Relaxed point defects in AsSe (P21/c)

Each is one defect in a periodic cell, named by the atoms that it adds and removes. Nearby atoms may have rearranged, and its site needn't be the most stable one. Unless it was free, the lattice is the bulk crystal's, which may come from another functional.

One interstitial Se atom (As32Se33, charge +4), loosely relaxed in r2SCAN+rVV10:
65
Lattice="-4.0108 0 9.1741 -9.4989 0 -9.1831 0 -13.8814 0" pbc="T T T"
Se -9.752 -10.6 -6.956
Se -7.823 -7.219 -6.614
As -6.899 -12.219 -6.24
Se -9.967 -0.136 -6.008
As -10.043 -7.136 -5.72
Se -8.034 -3.851 -5.555
As -10.838 -11.906 -5.268
As -10.203 -4.65 -4.987
As -6.097 -9.088 -4.301
As -5.232 -2.075 -4.014
Se -8.298 -9.908 -3.829
As -6.296 -6.585 -3.567
Se -6.295 -13.841 -3.372
As -9.828 -1.823 -3.048
Se -8.527 -6.468 -2.673
Se -5.039 -10.26 -2.444
Se -6.505 -3.197 -2.362
Se -11.637 -10.147 -2.283
Se -9.896 -13.538 -1.981
Se -3.107 -13.455 -1.955
As -8.842 -8.689 -1.847
Se -5.172 -6.77 -1.422
Se -11.817 -6.784 -1.175
As -12.134 -13.666 -1.11
As -5.298 -13.611 -1.064
As -6.323 -8.823 -1.059
Se -10.065 -3.069 -1.025
Se -3.288 -2.992 -0.92
As -12.81 -8.89 -0.573
As -12.256 -2.3 -0.462
As -5.485 -2.232 -0.422
As -8.275 -11.848 0.286
As -1.26 -11.61 0.319
As -0.701 -4.908 0.621
As -7.234 -5.261 0.726
Se -3.428 -10.788 0.887
As -8.544 -0.399 0.938
As -1.48 -0.229 1.011
Se -10.265 -10.851 1.076
Se -6.163 -9.049 1.348
Se -1.622 -7.015 1.329
As -11.837 -5.035 1.54
Se -7.93 -7.411 1.689
As -4.93 -4.834 1.753
Se -10.692 -0.499 1.909
Se -3.715 -0.259 1.897
Se -6.874 -11.478 2.255
Se -1.759 -3.616 2.323
Se -8.711 -4.405 2.393
As -3.692 -11.987 2.951
Se -7.363 -13.858 3.142
Se -4.672 -6.798 3.106
Se -5.506 -3.359 3.532
As -8.801 -12.319 4.353
As -6.703 -6.93 4.38
As -7.397 -4.502 4.396
As -3.053 -9.072 4.968
As -2.684 -1.921 5.132
Se -5.285 -9.835 5.444
As -3.139 -6.586 5.757
Se -3.635 -13.733 5.905
As -6.935 -1.758 6.249
Se -5.437 -6.466 6.608
Se -3.79 -3.241 6.797
As -5.615 -8.752 7.543

One interstitial Se atom (As32Se33, charge -2), relaxed in r2SCAN+rVV10:
65
Lattice="-4.0108 0 9.1741 -9.4989 0 -9.1831 0 -13.8814 0" pbc="T T T"
Se -9.799 -10.597 -6.737
Se -7.83 -7.337 -6.529
As -6.528 -12.195 -6.198
Se -9.925 -0.08 -5.82
Se -7.939 -3.86 -5.666
As -9.969 -7.103 -5.457
As -10.947 -11.912 -5.1
As -10.079 -4.634 -4.948
As -6.254 -9.33 -4.159
As -5.148 -1.976 -3.981
As -6.325 -6.756 -3.698
Se -8.365 -10.004 -3.324
Se -6.198 -13.867 -3.172
Se -8.519 -6.378 -2.957
As -9.794 -1.855 -2.716
Se -5.008 -10.24 -2.323
Se -5.998 -3.446 -2.311
Se -11.864 -10.272 -2.222
Se -2.951 -13.423 -1.961
Se -10.118 -13.578 -1.742
As -1.778 -8.689 -1.583
Se -5.229 -6.747 -1.513
Se -11.852 -6.904 -1.341
Se -2.701 -3.054 -1.25
As -12.429 -13.772 -1.193
As -8.343 -8.87 -1.157
As -5.178 -13.859 -0.976
Se -10.441 -3.126 -0.792
As -12.954 -8.897 -0.574
As -5.906 -8.843 -0.599
As -12.689 -2.418 -0.604
As -4.902 -2.451 -0.38
Se -7.571 -1.713 -0.285
As -8.268 -11.14 0.07
As -1.263 -11.595 0.495
As -0.662 -5.088 0.631
As -7.511 -5.005 0.639
Se -10.486 -10.844 0.975
Se -3.465 -10.826 0.989
As -8.417 -0.056 1.098
As -1.443 -0.217 1.184
Se -8.381 -7.092 1.457
Se -1.585 -7.125 1.456
As -5.075 -5.161 1.48
As -11.783 -5.205 1.558
Se -3.677 -0.316 2.024
Se -7.153 -10.483 2.128
Se -10.611 -0.549 2.112
Se -1.702 -3.687 2.26
Se -8.519 -3.731 2.401
Se -5.092 -7.284 2.653
As -3.782 -12.018 3.032
Se -7.123 -0.168 3.164
Se -5.234 -3.895 3.501
As -7.283 -7.171 3.595
As -8.104 -11.949 3.776
As -7.373 -4.691 4.245
As -3.323 -9.248 5.019
As -2.446 -2.003 5.07
Se -5.536 -9.947 5.557
As -3.376 -6.748 5.683
Se -3.649 -0.002 5.725
As -6.748 -1.621 6.022
Se -5.605 -6.556 6.544
Se -3.78 -3.393 6.492

One interstitial Se atom (As32Se33, charge -4), relaxed in r2SCAN+rVV10:
65
Lattice="-4.0108 0 9.1741 -9.4989 0 -9.1831 0 -13.8814 0" pbc="T T T"
Se -9.798 -10.535 -6.724
Se -7.151 -1.63 -6.681
Se -7.793 -7.574 -6.239
Se -9.849 -13.838 -5.801
Se -7.935 -4.08 -5.726
As -9.922 -7.162 -5.266
As -11.029 -11.856 -5.113
As -10.098 -4.671 -4.881
As -6.243 -9.413 -4.189
As -6.448 -6.869 -4.055
As -5.256 -1.975 -3.941
Se -6.216 -13.748 -3.285
Se -8.355 -10.079 -3.341
Se -8.485 -6.409 -2.96
As -9.864 -1.878 -2.98
Se -4.95 -10.227 -2.297
Se -11.856 -10.141 -2.34
Se -9.754 -13.469 -2.174
Se -6.408 -3.187 -2.211
Se -2.964 -13.475 -1.988
As -1.752 -8.59 -1.588
Se -5.221 -6.661 -1.56
Se -11.891 -6.727 -1.484
As -8.313 -8.874 -1.224
As -5.208 -13.54 -1.11
As -11.895 -13.336 -1.15
Se -10.001 -3.071 -0.916
Se -3.17 -2.953 -0.906
As -12.882 -8.764 -0.664
As -5.865 -8.727 -0.651
As -5.371 -2.145 -0.325
As -12.185 -2.527 -0.008
As -8.336 -11.084 0.06
As -1.145 -11.547 0.479
As -7.351 -5.059 0.495
As -0.962 -5.086 0.695
Se -3.4 -10.873 0.898
As -7.739 -0.275 0.911
As -12.037 -4.871 1.137
As -1.247 -0.178 1.178
Se -10.099 -13.726 1.299
Se -10.25 -10.249 1.257
Se -8.381 -7.081 1.317
As -5.015 -5.19 1.485
Se -1.548 -7.211 1.569
Se -6.823 -10.596 1.932
Se -3.521 -0.35 1.936
Se -8.481 -3.727 2.15
Se -1.826 -3.678 2.436
Se -5.123 -7.311 2.609
As -3.786 -12.076 2.944
As -10.206 -11.893 3.002
Se -7.13 -0.234 3.172
As -7.355 -7.178 3.474
Se -5.288 -3.94 3.541
As -7.804 -11.821 3.72
As -7.485 -4.675 4.095
As -3.358 -9.082 4.927
As -2.75 -1.974 5.359
Se -5.542 -9.835 5.533
As -3.471 -6.596 5.565
Se -3.579 -13.648 5.953
As -6.898 -1.78 6.213
Se -5.684 -6.467 6.496
Se -3.779 -3.362 6.953

One interstitial Se atom (As32Se33, charge -1, atomic moments summing to 0.6 μB), relaxed in r2SCAN+rVV10:
65
Lattice="-4.0108 0 9.1741 -9.4989 0 -9.1831 0 -13.8814 0" pbc="T T T"
Se -9.808 -10.601 -6.773
Se -7.853 -7.36 -6.502
As -6.557 -12.173 -6.124
Se -9.933 -0.074 -5.839
As -10.068 -7.198 -5.604
Se -7.985 -3.955 -5.506
As -10.956 -11.903 -5.124
As -10.182 -4.697 -4.956
As -6.109 -9.335 -4.163
As -5.171 -1.987 -3.974
As -6.167 -6.793 -3.573
Se -8.291 -10.005 -3.492
Se -6.183 -13.86 -3.184
Se -8.358 -6.556 -2.694
As -9.808 -1.824 -2.705
Se -11.815 -10.231 -2.284
Se -6.033 -3.433 -2.285
Se -5.048 -10.296 -2.246
Se -2.918 -13.448 -2.001
Se -10.144 -13.528 -1.788
As -1.749 -8.742 -1.597
As -8.435 -8.733 -1.451
Se -11.886 -6.858 -1.364
Se -5.09 -6.848 -1.42
Se -2.716 -3.076 -1.251
As -12.455 -13.72 -1.233
As -5.136 -13.842 -0.995
Se -10.45 -3.048 -0.748
As -12.904 -8.9 -0.612
As -6.056 -8.884 -0.59
As -12.706 -2.36 -0.594
As -4.892 -2.438 -0.383
Se -7.557 -1.612 -0.317
As -8.284 -11.241 0.24
As -1.281 -11.597 0.466
As -7.499 -4.961 0.635
As -0.581 -5.043 0.636
Se -10.48 -10.815 1.044
Se -3.481 -10.829 0.963
As -8.408 -0.02 1.124
As -1.449 -0.215 1.167
Se -8.383 -7.062 1.388
Se -1.597 -7.089 1.406
As -5.066 -5.135 1.472
As -11.742 -5.206 1.647
Se -3.679 -0.32 2.008
Se -10.64 -0.473 2.06
Se -7.161 -10.517 2.216
Se -1.685 -3.703 2.285
Se -8.518 -3.714 2.407
Se -5.091 -7.282 2.606
As -3.785 -12.018 3.01
Se -7.136 -0.128 3.184
As -7.287 -7.185 3.527
Se -5.237 -3.901 3.512
As -8.155 -11.955 3.891
As -7.374 -4.708 4.237
As -3.327 -9.223 4.975
As -2.452 -2.002 5.075
Se -5.513 -9.986 5.547
As -3.426 -6.725 5.659
Se -3.672 0.001 5.69
As -6.759 -1.657 6.003
Se -5.646 -6.593 6.541
Se -3.778 -3.375 6.518

As in place of one Se atom (As33Se31, charge +1), relaxed in r2SCAN+rVV10:
64
Lattice="-4.0108 0 9.1741 -9.4989 0 -9.1831 0 -13.8814 0" pbc="T T T"
Se -9.768 -10.647 -6.919
Se -7.681 -7.281 -6.517
As -6.472 -12.06 -6.194
Se -9.877 -0.111 -5.964
As -8.432 -3.664 -5.899
As -9.928 -7.347 -5.703
As -10.86 -11.931 -5.23
As -10.157 -4.997 -4.802
As -5.987 -9.138 -4.188
As -5.479 -1.928 -3.916
Se -8.178 -9.914 -3.647
As -6.146 -6.648 -3.45
Se -6.426 -13.729 -3.204
As -9.819 -1.788 -3.021
As -3.089 -1.791 -2.956
Se -8.377 -6.537 -2.57
Se -11.692 -10.113 -2.364
Se -4.976 -10.155 -2.284
Se -6.565 -3.216 -2.227
Se -9.892 -13.517 -1.985
Se -3.155 -13.51 -1.941
As -1.717 -8.846 -1.611
As -8.45 -8.732 -1.588
Se -12.008 -6.785 -1.357
Se -5.129 -6.769 -1.29
As -12.105 -13.615 -1.088
As -5.374 -13.609 -1.053
Se -10.051 -3.003 -0.973
Se -3.337 -2.996 -0.9
As -12.851 -8.923 -0.653
As -6.08 -8.862 -0.601
As -12.223 -2.232 -0.392
As -5.517 -2.217 -0.328
As -8.055 -11.632 0.357
As -1.326 -11.628 0.362
As -0.414 -5.212 0.419
As -7.496 -4.95 0.726
Se -10.231 -10.852 0.93
Se -3.503 -10.879 0.955
As -8.203 -0.245 1.077
As -1.434 -0.237 1.066
Se -8.304 -7.086 1.406
Se -1.531 -7.08 1.355
As -11.661 -5.221 1.472
As -5.086 -4.997 1.67
Se -10.428 -0.337 1.946
Se -3.645 -0.373 1.958
Se -7.018 -10.641 2.264
Se -1.234 -3.682 2.386
Se -8.623 -3.761 2.486
Se -5.052 -7.185 2.661
As -3.738 -12.1 2.998
Se -7.164 -0.128 3.232
As -7.262 -7.214 3.574
Se -5.373 -3.816 3.714
As -8.111 -11.928 3.952
As -7.488 -4.752 4.341
As -3.291 -9.159 4.92
As -2.699 -1.937 5.213
Se -5.429 -10.028 5.51
As -3.536 -6.683 5.621
Se -3.665 -13.751 5.949
Se -5.738 -6.672 6.531
Se -3.785 -3.231 6.901

As in place of one Se atom (As33Se31, charge -1), loosely relaxed in r2SCAN+rVV10:
64
Lattice="-4.0108 0 9.1741 -9.4989 0 -9.1831 0 -13.8814 0" pbc="T T T"
As -7.841 -5.121 -7.566
Se -9.791 -10.65 -6.879
Se -7.887 -7.283 -6.535
Se -9.88 -0.145 -5.927
As -10.099 -7.186 -5.626
Se -8.071 -3.914 -5.512
As -10.851 -11.965 -5.187
As -10.244 -4.701 -4.919
As -6.031 -9.185 -4.3
As -5.337 -1.897 -4.023
Se -8.206 -9.947 -3.685
As -6.155 -6.691 -3.594
Se -6.368 -13.756 -3.217
As -9.738 -1.792 -2.858
Se -8.363 -6.57 -2.678
Se -4.985 -10.199 -2.407
Se -11.756 -10.197 -2.3
Se -6.413 -3.248 -2.319
Se -3.12 -13.44 -1.954
As -9.875 -13.443 -1.806
As -1.717 -8.766 -1.595
As -8.424 -8.729 -1.631
Se -11.907 -6.818 -1.363
Se -5.105 -6.797 -1.436
As -5.323 -13.65 -1.066
Se -3.165 -2.914 -0.987
As -12.12 -13.694 -0.879
Se -10.044 -3.046 -0.85
As -6.034 -8.88 -0.704
As -12.86 -8.892 -0.627
As -5.362 -2.285 -0.403
As -12.252 -2.304 -0.294
As -8.15 -11.446 0.216
As -8.491 -0.059 0.28
As -1.324 -11.667 0.404
As -7.43 -4.993 0.631
As -0.727 -4.987 0.667
Se -3.509 -10.922 0.986
Se -10.284 -10.715 0.995
As -1.463 -0.283 1.11
Se -8.383 -7.076 1.348
Se -1.65 -7.075 1.399
As -5.06 -5.151 1.589
Se -10.387 -0.328 1.78
Se -3.671 -0.408 2.032
Se -6.94 -10.791 2.157
Se -8.495 -3.693 2.326
Se -1.804 -3.697 2.368
Se -5.126 -7.315 2.622
As -10.421 -12.116 2.928
As -3.742 -12.131 3.046
Se -7.155 -0.307 3.384
As -7.344 -7.206 3.503
Se -5.294 -3.946 3.648
As -8.015 -12.091 3.895
As -7.476 -4.715 4.228
As -3.292 -9.212 4.966
As -2.568 -1.907 5.299
Se -5.469 -9.992 5.538
As -3.442 -6.718 5.658
As -6.988 -1.642 6.033
Se -3.519 -13.719 6.051
Se -5.662 -6.61 6.536
Se -3.722 -3.238 6.925

Se in place of one As atom (As31Se33, charge +1), loosely relaxed in r2SCAN+rVV10:
64
Lattice="-4.0108 0 9.1741 -9.4989 0 -9.1831 0 -13.8814 0" pbc="T T T"
Se -9.706 -10.583 -6.803
Se -7.829 -7.407 -6.687
As -6.439 -12.087 -6.182
Se -9.845 -0.041 -5.965
As -10.059 -7.658 -5.939
Se -8 -4.038 -5.556
As -10.872 -11.916 -5.163
Se -10.161 -4.822 -5.053
As -6.033 -9.156 -4.225
As -5.415 -1.933 -3.879
Se -8.218 -9.923 -3.646
As -6.166 -6.675 -3.487
Se -6.36 -13.731 -3.173
As -9.765 -1.81 -3.019
As -3.033 -1.756 -2.912
Se -8.393 -6.555 -2.63
Se -11.759 -10.197 -2.37
Se -5.011 -10.175 -2.324
Se -6.476 -3.211 -2.164
Se -9.852 -13.545 -1.969
Se -3.1 -13.46 -1.922
As -8.485 -8.712 -1.594
Se -11.887 -6.829 -1.401
Se -5.135 -6.797 -1.336
As -12.076 -13.665 -1.104
As -5.318 -13.571 -1.021
Se -10.022 -3.05 -0.988
Se -3.264 -2.956 -0.851
As -12.86 -8.905 -0.697
As -6.107 -8.875 -0.64
As -12.203 -2.291 -0.428
As -5.449 -2.176 -0.278
As -8.055 -11.667 0.346
As -1.283 -11.519 0.424
As -0.652 -5.013 0.581
As -7.53 -4.973 0.683
Se -10.231 -10.887 0.934
Se -3.461 -10.78 0.991
As -8.187 -0.277 1.087
As -1.391 -0.152 1.05
Se -1.68 -7.093 1.233
Se -8.406 -7.071 1.42
As -11.81 -5.215 1.507
As -5.14 -5.068 1.617
Se -3.605 -0.307 1.941
Se -10.404 -0.372 1.974
Se -7.011 -10.649 2.233
Se -1.716 -3.721 2.322
Se -8.615 -3.704 2.407
Se -5.131 -7.232 2.647
As -3.726 -12.053 3.013
Se -7.131 -0.134 3.235
As -7.334 -7.178 3.571
Se -5.373 -3.865 3.67
As -8.072 -11.931 3.947
As -7.52 -4.698 4.292
As -3.303 -9.183 4.915
As -2.636 -1.949 5.183
Se -5.478 -9.968 5.462
As -3.431 -6.694 5.62
Se -3.616 -13.774 5.919
Se -5.652 -6.583 6.5
Se -3.734 -3.27 6.838
As -5.722 -8.755 7.507

Se in place of one As atom (As31Se33, charge -1), relaxed in r2SCAN+rVV10:
64
Lattice="-4.0108 0 9.1741 -9.4989 0 -9.1831 0 -13.8814 0" pbc="T T T"
As -7.848 -5.14 -7.528
Se -9.862 -10.661 -6.778
Se -7.902 -7.326 -6.529
As -6.494 -12.153 -6.266
Se -9.315 -0.512 -6.307
As -10.119 -7.239 -5.64
Se -8.093 -3.982 -5.453
Se -11.209 -11.815 -5.179
As -10.273 -4.754 -4.885
As -6.068 -9.216 -4.231
As -5.446 -1.934 -3.949
Se -8.234 -10.002 -3.627
As -6.212 -6.721 -3.541
Se -6.387 -13.748 -3.197
As -9.779 -1.707 -3.078
Se -8.423 -6.623 -2.631
Se -5.003 -10.199 -2.332
Se -11.784 -10.136 -2.333
Se -6.501 -3.245 -2.256
Se -9.878 -13.463 -1.991
Se -3.095 -13.523 -1.992
As -8.463 -8.773 -1.583
As -1.735 -8.742 -1.562
Se -5.156 -6.819 -1.387
Se -11.926 -6.77 -1.283
As -5.289 -13.647 -1.057
As -12.07 -13.619 -1.033
Se -9.994 -2.962 -1.027
Se -3.255 -3.04 -0.99
As -12.87 -8.888 -0.615
As -6.081 -8.899 -0.637
As -5.414 -2.26 -0.362
As -12.173 -2.248 -0.377
As -7.989 -11.595 0.38
As -1.242 -11.636 0.442
As -7.486 -4.995 0.645
As -0.723 -4.996 0.705
Se -10.202 -10.862 0.91
Se -3.48 -10.88 0.913
As -8.066 -0.205 1.045
As -1.194 -0.307 1.067
Se -8.418 -7.069 1.398
Se -1.666 -7.096 1.392
As -5.106 -5.12 1.597
Se -10.354 -0.402 1.832
Se -3.479 -0.467 1.952
Se -7.038 -10.601 2.326
Se -8.562 -3.682 2.327
Se -1.831 -3.753 2.411
Se -5.146 -7.267 2.661
As -3.842 -12.164 2.895
Se -7.107 -0.092 3.24
As -7.359 -7.161 3.553
Se -5.332 -3.884 3.637
As -8.16 -11.947 3.963
As -7.5 -4.666 4.232
As -3.3 -9.094 4.941
As -2.679 -1.867 5.192
Se -5.474 -9.91 5.534
As -3.476 -6.634 5.749
Se -3.648 -13.705 5.997
As -7.061 -1.795 6.148
Se -5.703 -6.553 6.623
Se -3.716 -3.21 6.876

Se in place of one As atom (As31Se33, charge -3), loosely relaxed in r2SCAN+rVV10:
64
Lattice="-4.0108 0 9.1741 -9.4989 0 -9.1831 0 -13.8814 0" pbc="T T T"
Se -9.877 -10.642 -6.91
Se -7.861 -7.275 -6.523
As -6.486 -12.209 -6.127
Se -9.934 -0.171 -6.043
As -10.073 -7.163 -5.612
Se -8.036 -3.892 -5.504
As -10.951 -12.03 -5.243
As -10.21 -4.666 -4.886
As -6.026 -9.201 -4.256
As -5.282 -1.925 -3.956
Se -8.183 -10.007 -3.647
As -6.167 -6.714 -3.538
Se -6.286 -13.805 -3.163
As -9.761 -1.482 -2.857
Se -8.374 -6.628 -2.629
Se -11.762 -10.236 -2.362
Se -4.942 -10.2 -2.36
Se -6.388 -3.294 -2.313
Se -9.612 -13.207 -2.085
Se -3.024 -13.52 -1.941
As -8.407 -8.807 -1.588
As -1.689 -8.742 -1.616
Se -11.863 -6.829 -1.392
Se -5.109 -6.83 -1.383
Se -3.164 -3.054 -0.982
As -5.208 -13.706 -0.942
Se -10.122 -2.853 -0.844
As -12.829 -8.92 -0.674
As -6.02 -8.933 -0.652
Se -12.584 -0.064 -0.497
As -5.361 -2.331 -0.38
As -12.421 -2.385 -0.347
As -1.383 -11.589 0.302
As -8.137 -11.654 0.367
As -7.457 -4.951 0.607
As -0.697 -4.968 0.694
Se -3.577 -10.938 0.753
As -1.327 -0.253 0.854
Se -10.348 -10.999 0.98
As -8.097 -0.239 1.102
Se -8.395 -7.039 1.34
Se -1.631 -7.07 1.42
As -5.072 -5.1 1.527
As -11.832 -5.108 1.61
Se -3.805 -0.477 1.865
Se -10.269 -0.459 2.036
Se -7.113 -10.561 2.266
Se -8.518 -3.664 2.32
Se -1.77 -3.665 2.404
Se -5.12 -7.266 2.582
As -3.834 -12.371 3.168
Se -7.007 -13.873 3.256
As -7.327 -7.162 3.485
Se -5.279 -3.891 3.583
As -8.131 -11.885 3.979
As -7.438 -4.674 4.206
As -3.262 -9.199 4.914
As -2.577 -1.739 5.147
Se -3.778 -13.588 5.449
Se -5.458 -9.937 5.489
As -3.386 -6.694 5.627
As -6.923 -1.774 6.174
Se -5.603 -6.571 6.514
Se -3.739 -3.181 6.702

Se in place of one As atom (As31Se33, charge -2, atomic moments summing to 0.6 μB), loosely relaxed in r2SCAN+rVV10:
64
Lattice="-4.0108 0 9.1741 -9.4989 0 -9.1831 0 -13.8814 0" pbc="T T T"
Se -9.809 -10.641 -6.882
Se -7.864 -7.289 -6.524
As -6.422 -12.19 -6.102
Se -9.874 -0.166 -6.004
As -10.078 -7.178 -5.624
Se -8.038 -3.911 -5.511
As -10.9 -12.017 -5.231
As -10.215 -4.682 -4.911
As -6.032 -9.22 -4.25
As -5.385 -1.906 -3.93
Se -8.195 -10.009 -3.633
As -6.171 -6.73 -3.551
Se -6.339 -13.755 -3.13
As -9.847 -1.553 -2.893
Se -8.377 -6.633 -2.637
Se -11.766 -10.209 -2.379
Se -4.945 -10.204 -2.354
Se -6.43 -3.258 -2.256
Se -3.042 -13.515 -1.954
Se -9.938 -13.36 -1.871
As -8.409 -8.796 -1.581
Se -11.862 -6.814 -1.4
Se -5.117 -6.835 -1.393
As -5.228 -13.67 -0.967
Se -3.191 -3.027 -0.99
Se -10.114 -2.971 -0.943
As -12.827 -8.901 -0.685
As -6.018 -8.93 -0.646
Se -12.456 -0.058 -0.599
As -12.372 -2.38 -0.386
As -5.365 -2.292 -0.345
As -8.114 -11.656 0.344
As -1.324 -11.562 0.322
As -7.463 -4.963 0.6
As -0.695 -4.988 0.67
Se -3.518 -10.932 0.794
As -1.327 -0.196 0.947
Se -10.31 -10.997 0.992
As -8.118 -0.237 1.107
Se -1.629 -7.078 1.403
Se -8.39 -7.041 1.353
As -5.079 -5.105 1.532
As -11.833 -5.128 1.607
Se -3.647 -0.417 1.827
Se -10.253 -0.461 2.112
Se -7.058 -10.598 2.231
Se -8.519 -3.665 2.309
Se -1.761 -3.678 2.373
Se -5.125 -7.261 2.595
As -3.776 -12.31 3.162
Se -6.973 -0.041 3.231
As -7.33 -7.151 3.506
Se -5.286 -3.882 3.579
As -8.036 -11.911 3.965
As -7.449 -4.658 4.207
As -3.266 -9.171 4.898
As -2.657 -1.771 5.109
Se -3.827 -13.616 5.434
Se -5.456 -9.922 5.475
As -3.388 -6.671 5.621
As -6.991 -1.765 6.148
Se -5.604 -6.551 6.509
Se -3.791 -3.175 6.706
As -5.699 -8.72 7.536
